Relaxed surfaces of SrRh6Si3As (P-6m2)

Miller indices refer to the conventional cell with roughly a = 7.1 Å, c = 3.8 Å. A slab's termination, or an adsorbate's site, needn't be the most stable one. Unless it was free, the lattice is the bulk crystal's, which may come from another functional.

A (10-11) slab (3 As, 18 Rh, 9 Si and 3 Sr atoms), relaxed in r2SCAN with the first 21 atoms held:
33
Lattice="7.0593 0 0 3.5297 7.2128 0 0 0 24.7978" pbc="T T F"
Rh 7.059 0.929 6.578
Si 2.106 0.098 7.205
Si 4.953 0.098 7.205
As 7.059 3.284 7.216
Rh 2.105 2.37 7.996
Rh 4.954 2.37 7.996
Rh 5.618 5.16 8.253
Rh 8.5 5.16 8.253
Si 3.53 4.104 8.909
Rh 3.53 0.276 9.142
Sr 0 0 9.36
Rh 7.059 3.072 9.694
Si 2.142 2.064 10.325
Si 4.917 2.064 10.325
As 7.059 5.486 10.441
Rh 4.931 4.444 11.093
Rh 9.188 4.444 11.093
Rh 5.631 7.2 11.625
Rh 8.488 7.2 11.625
Si 3.53 6.132 12.294
Rh 3.53 2.387 12.381
Sr 7.059 2.062 12.575
Rh 7.059 5.123 12.976
Si 2.104 4.098 13.543
Si 4.956 4.098 13.543
As 3.53 0.358 13.816
Rh 4.912 6.509 14.261
Rh 9.207 6.509 14.261
Rh 2.048 2.053 14.879
Rh 5.012 2.053 14.879
Si 7.059 0.938 15.349
Rh 3.53 4.334 15.309
Sr 7.059 4.374 15.958

A (10-11) slab (3 As, 18 Rh, 9 Si and 3 Sr atoms), relaxed in r2SCAN with the first 21 atoms held:
33
Lattice="7.0593 0 0 3.5297 7.2128 0 0 0 24.7978" pbc="T T F"
Sr 7.059 4.367 6.348
Si 7.059 0.915 6.934
Rh 3.53 4.319 6.992
Rh 2.047 2.039 7.418
Rh 5.012 2.039 7.418
Rh 4.915 6.494 8.039
Rh 9.203 6.494 8.039
As 3.53 0.347 8.489
Si 2.101 4.088 8.758
Si 4.958 4.088 8.758
Rh 7.059 5.103 9.36
Sr 7.059 2.031 9.694
Rh 3.53 2.387 9.917
Si 3.53 6.132 10.003
Rh 5.631 7.2 10.672
Rh 8.488 7.2 10.672
Rh 4.931 4.444 11.205
Rh 9.188 4.444 11.205
As 7.059 5.486 11.857
Si 2.142 2.064 11.972
Si 4.917 2.064 11.972
Rh 7.059 3.123 12.584
Sr 3.53 7.157 12.869
Rh 3.53 0.27 13.158
Si 3.53 4.093 13.391
Rh 5.612 5.157 14.05
Rh 8.507 5.157 14.05
Rh 2.099 2.368 14.29
Rh 4.96 2.368 14.29
Si 2.083 0.096 15.068
Si 4.976 0.096 15.068
As 7.059 3.285 15.072
Rh 7.059 0.928 15.696

A (10-11) slab with CO added as an adsorbate (3 As, 1 C, 1 O, 18 Rh, 9 Si and 3 Sr atoms), relaxed in r2SCAN with the first 21 atoms held:
35
Lattice="7.0593 0 0 3.5297 7.2128 0 0 0 24.7978" pbc="T T F"
Rh 7.059 0.929 6.578
Si 2.106 0.098 7.205
Si 4.953 0.098 7.205
As 7.059 3.284 7.216
Rh 2.105 2.37 7.996
Rh 4.954 2.37 7.996
Rh 5.618 5.16 8.253
Rh 8.5 5.16 8.253
Si 3.53 4.104 8.909
Rh 3.53 0.276 9.142
Sr 0 0 9.36
Rh 7.059 3.072 9.694
Si 2.142 2.064 10.325
Si 4.917 2.064 10.325
As 7.059 5.486 10.441
Rh 4.931 4.444 11.093
Rh 9.188 4.444 11.093
Rh 5.631 7.2 11.625
Rh 8.488 7.2 11.625
Si 3.53 6.132 12.294
Rh 3.53 2.387 12.381
Sr 7.06 2.049 12.586
Rh 7.06 5.121 12.965
Si 2.095 4.109 13.53
Si 4.965 4.108 13.53
As 3.53 0.343 13.799
Rh 4.91 6.552 14.269
Rh 9.209 6.552 14.269
Rh 2.097 2.035 14.976
Rh 4.963 2.034 14.976
Rh 3.53 4.397 15.302
Si 7.06 0.922 15.411
Sr 7.058 4.382 15.989
C 3.529 2.742 16.407
O 3.528 2.529 17.584

A (10-11) slab with CO added as an adsorbate (3 As, 1 C, 1 O, 18 Rh, 9 Si and 3 Sr atoms), relaxed in r2SCAN with the first 21 atoms held:
35
Lattice="7.0593 0 0 3.5297 7.2128 0 0 0 24.7978" pbc="T T F"
Rh 7.059 0.929 6.578
Si 2.106 0.098 7.205
Si 4.953 0.098 7.205
As 7.059 3.284 7.216
Rh 2.105 2.37 7.996
Rh 4.954 2.37 7.996
Rh 5.618 5.16 8.253
Rh 8.5 5.16 8.253
Si 3.53 4.104 8.909
Rh 3.53 0.276 9.142
Sr 0 0 9.36
Rh 7.059 3.072 9.694
Si 2.142 2.064 10.325
Si 4.917 2.064 10.325
As 7.059 5.486 10.441
Rh 4.931 4.444 11.093
Rh 9.188 4.444 11.093
Rh 5.631 7.2 11.625
Rh 8.488 7.2 11.625
Si 3.53 6.132 12.294
Rh 3.53 2.387 12.381
Sr 7.045 2.055 12.584
Rh 7.064 5.117 12.967
Si 2.12 4.13 13.496
Si 4.978 4.086 13.563
As 3.56 0.348 13.812
Rh 4.923 6.511 14.276
Rh 9.219 6.522 14.252
Rh 5.039 2.041 14.896
Rh 2.067 2.034 14.964
Si 7.046 0.906 15.383
Rh 3.475 4.389 15.353
Sr 7.022 4.404 16.076
C 2.493 3.147 16.524
O 2.044 3.364 17.622

A (10-11) slab with CO added as an adsorbate (3 As, 1 C, 1 O, 18 Rh, 9 Si and 3 Sr atoms), relaxed in r2SCAN with the first 21 atoms held:
35
Lattice="7.0593 0 0 3.5297 7.2128 0 0 0 24.7978" pbc="T T F"
Rh 7.059 0.929 6.578
Si 2.106 0.098 7.205
Si 4.953 0.098 7.205
As 7.059 3.284 7.216
Rh 2.105 2.37 7.996
Rh 4.954 2.37 7.996
Rh 5.618 5.16 8.253
Rh 8.5 5.16 8.253
Si 3.53 4.104 8.909
Rh 3.53 0.276 9.142
Sr 0 0 9.36
Rh 7.059 3.072 9.694
Si 2.142 2.064 10.325
Si 4.917 2.064 10.325
As 7.059 5.486 10.441
Rh 4.931 4.444 11.093
Rh 9.188 4.444 11.093
Rh 5.631 7.2 11.625
Rh 8.488 7.2 11.625
Si 3.53 6.132 12.294
Rh 3.53 2.387 12.381
Sr 7.045 2.053 12.585
Rh 7.065 5.117 12.968
Si 2.122 4.128 13.496
Si 4.979 4.086 13.563
As 3.553 0.348 13.81
Rh 4.92 6.512 14.276
Rh 9.215 6.527 14.255
Rh 5.032 2.041 14.905
Rh 2.074 2.028 14.968
Rh 3.475 4.385 15.347
Si 7.046 0.905 15.388
Sr 7.061 4.375 16.039
C 2.675 3.05 16.558
O 2.44 3.092 17.728

A (10-11) slab with CO added as an adsorbate (3 As, 1 C, 1 O, 18 Rh, 9 Si and 3 Sr atoms), relaxed in r2SCAN with the first 21 atoms held:
35
Lattice="7.0593 0 0 3.5297 7.2128 0 0 0 24.7978" pbc="T T F"
Rh 7.059 0.929 6.578
Si 2.106 0.098 7.205
Si 4.953 0.098 7.205
As 7.059 3.284 7.216
Rh 2.105 2.37 7.996
Rh 4.954 2.37 7.996
Rh 5.618 5.16 8.253
Rh 8.5 5.16 8.253
Si 3.53 4.104 8.909
Rh 3.53 0.276 9.142
Sr 0 0 9.36
Rh 7.059 3.072 9.694
Si 2.142 2.064 10.325
Si 4.917 2.064 10.325
As 7.059 5.486 10.441
Rh 4.931 4.444 11.093
Rh 9.188 4.444 11.093
Rh 5.631 7.2 11.625
Rh 8.488 7.2 11.625
Si 3.53 6.132 12.294
Rh 3.53 2.387 12.381
Sr 7.057 2.069 12.574
Rh 7.05 5.113 12.977
Si 2.104 4.1 13.537
Si 4.944 4.09 13.555
As 3.52 0.356 13.81
Rh 4.898 6.47 14.239
Rh 9.204 6.481 14.249
Rh 2.028 2.035 14.861
Rh 5.008 2.013 14.873
Si 7.057 0.904 15.325
Rh 3.57 4.302 15.476
Sr 7.139 4.387 16.084
C 4.416 4.237 17.101
O 5.221 4.213 17.968
